Relaxed structures: amorphous Nb17Te83 oxide

A learned potential made each cell by melting and quenching, and DFT then relaxed it at 0 K.

A cell of the glass, with its volume free (Nb4O66Te28), relaxed in r2SCAN+rVV10:
98
Lattice="11.4851 0 0 0 11.4851 0 0 0 11.4851" pbc="T T T"
O 6.753 0.207 0.018
O 5.707 7.519 0.069
O 9.313 1.904 0.268
O 10.703 11.404 0.334
O 3.533 0.925 0.367
O 1.726 5.045 0.353
O 9.148 6.85 0.395
O 11.214 8.581 0.828
Te 7.089 9.928 0.827
O 10.68 4.31 0.949
Nb 9.034 5.12 1.044
Te 0.679 10.121 1.221
Nb 0.985 3.47 1.319
Te 4.828 6.46 1.374
O 3.415 7.826 1.442
Te 5.983 2.904 1.822
O 7.012 5.467 1.812
Te 9.917 0.842 1.937
O 0.094 1.948 2.027
O 8.375 10.765 1.965
O 2.779 2.937 2.077
Te 3.215 0.91 2.323
O 3.975 10.407 2.295
O 5.077 1.288 2.487
O 7.54 2.541 2.643
O 8.093 7.91 2.639
O 11.123 10.847 2.676
O 5.617 7.347 2.845
O 1.521 9.085 2.881
O 9.177 5.396 3.016
Te 3.373 8.811 3.094
O 0.759 4.426 3.195
O 5.208 3.911 3.321
O 3.419 5.963 3.481
Te 7.427 6.341 3.488
Te 9.216 8.99 3.906
Te 3.394 4.217 4.042
Te 11.238 5.455 4.38
O 7.503 9.69 4.465
O 3.324 1.438 4.59
Te 7.163 0.078 4.959
O 9.088 7.432 4.964
O 5.374 10.933 5.004
O 10.382 4.031 5.231
O 0.479 0.719 5.274
Te 0.872 10.232 5.489
O 9.908 10.165 5.541
O 2.819 10.46 5.501
O 9.075 1.868 5.797
O 4.294 4.329 5.77
O 1.128 5.38 5.814
O 5.752 1.879 5.856
Te 1.147 2.324 5.99
O 1.466 8.162 5.992
Te 4.022 0.487 6.066
Te 6.134 3.714 6.242
Te 4.681 7.519 6.275
O 6.089 6.427 6.722
O 7.576 11.121 6.779
Nb 9.525 3.193 6.867
O 2.442 1.673 7.17
O 8.794 5.064 7.163
O 3.278 6.601 7.239
Nb 1.214 6.812 7.17
O 10.774 6.866 7.289
Te 9.496 10.845 7.329
O 11.321 2.542 7.383
Te 8.851 6.994 7.395
O 0.634 10.415 7.352
O 7.592 2.845 7.556
O 4.904 8.853 7.59
O 5.425 3.845 8.025
O 9.186 9.201 8.08
Te 3.589 4.502 8.615
O 1.254 8.122 8.743
Te 2.281 9.721 8.791
O 1.592 5.524 8.968
O 9.398 3.028 9.159
O 8.777 6.835 9.321
Te 7.558 3.769 9.396
O 8.937 0.238 9.48
O 4.498 0.615 9.462
Te 6.374 0.346 9.612
Te 5.324 8.057 9.601
O 4.262 5.73 9.806
O 3.541 8.582 9.981
O 6.645 2.287 10.116
O 3.637 3.208 10.118
O 5.961 9.764 10.14
Te 10.243 1.347 10.21
Te 2.771 1.499 10.207
O 1.396 10.476 10.204
O 11.17 6.417 10.496
Te 1.543 6.504 10.639
Te 9.887 8.017 10.552
O 8.389 9.262 11.15
O 1.286 2.424 11.242
O 8.017 4.158 11.333

A cell of the glass, with its volume free (Nb6O67Te26), relaxed in r2SCAN+rVV10:
99
Lattice="11.567 0 0 0 11.567 0 0 0 11.567" pbc="T T T"
O 7.999 1.144 0.007
O 0.103 10.377 0.02
O 2.824 11.104 0.112
O 10.737 1.943 0.34
O 8.709 3.774 0.415
Te 7.011 4.753 0.547
O 6.141 2.951 0.695
O 10.741 7.957 0.687
Te 9.981 6.2 0.754
O 5.247 6.839 0.907
O 9.144 10.081 1.149
O 5.387 0.581 1.225
O 3.412 8.654 1.255
Te 9.26 2.199 1.42
Nb 10.88 9.605 1.734
Te 7.329 9.911 1.929
Te 2.87 10.563 1.959
O 3.082 5.746 2.126
O 8.695 6.863 2.227
O 1.885 0.801 2.256
O 1.26 9.689 2.273
Te 5.96 1.669 2.647
O 10.211 3.566 2.558
O 7.569 0.011 2.748
Te 4.525 6.824 2.696
O 4.244 2.596 2.793
O 10.627 11.344 3.031
Te 1.079 5.753 3.06
O 5.512 9.641 3.121
O 5.556 5.294 3.327
O 10.695 8.522 3.275
O 1.454 3.932 3.388
O 8.211 9.212 3.462
Te 1.071 1.167 3.923
Te 9.047 7.539 3.975
O 10.946 5.607 4.056
O 5.228 0.633 4.201
O 8.974 1.804 4.296
Te 3.459 3.616 4.261
O 6.943 7.265 4.324
Te 9.354 0.005 4.487
Te 10.049 3.883 4.486
O 8.383 4.734 4.464
O 1.924 6.597 4.527
O 1.853 11.111 4.602
Te 5.023 10.404 4.767
O 2.572 2.02 4.859
Te 6.406 5.715 5.195
O 4.462 6.605 5.412
O 10.952 0.227 5.624
O 6.67 10.217 5.594
O 4.827 3.309 5.811
O 8.865 8.86 6.031
Te 1.093 9.863 5.95
O 2.724 9.068 6.242
O 2.645 4.55 6.3
Te 2.833 6.498 6.41
O 10.449 4.793 6.684
O 6.883 6.964 6.924
Nb 7.421 8.997 7.06
O 1.183 11.129 7.332
Te 7.135 0.934 7.413
O 9.191 1.198 7.355
Te 4.198 3.877 7.58
O 5.207 0.269 7.69
Nb 10.887 0.507 7.729
O 6.126 4.406 7.779
O 4.022 5.796 7.949
O 5.466 9.099 7.871
O 7.674 10.78 7.952
O 0.271 2.056 8.07
O 10.629 7.297 8.076
O 10.522 10.022 8.073
Nb 10.362 5.306 8.352
O 0.882 5.155 8.636
O 8.458 5.489 8.562
Te 6.67 5.98 8.774
O 8.207 8.435 8.807
Te 4.713 10.428 8.938
O 7.028 1.798 9.102
Te 10.034 8.652 9.238
O 10.269 3.63 9.434
O 10.698 0.577 9.687
Nb 11.404 2.32 10.053
O 3.083 4.305 10.203
O 5.958 11.139 10.237
O 1.749 1.715 10.294
O 4.452 1.962 10.334
O 6.459 4.625 10.335
O 2.085 8.75 10.328
Te 1.291 5.495 10.428
Te 1.495 10.552 10.377
O 10.909 6.089 10.473
O 5.019 8.857 10.469
Nb 6.336 1.335 10.86
Te 3.789 7.729 11.21
Te 3.034 2.737 11.281
O 0.756 3.894 11.261
O 8.376 6.287 11.337
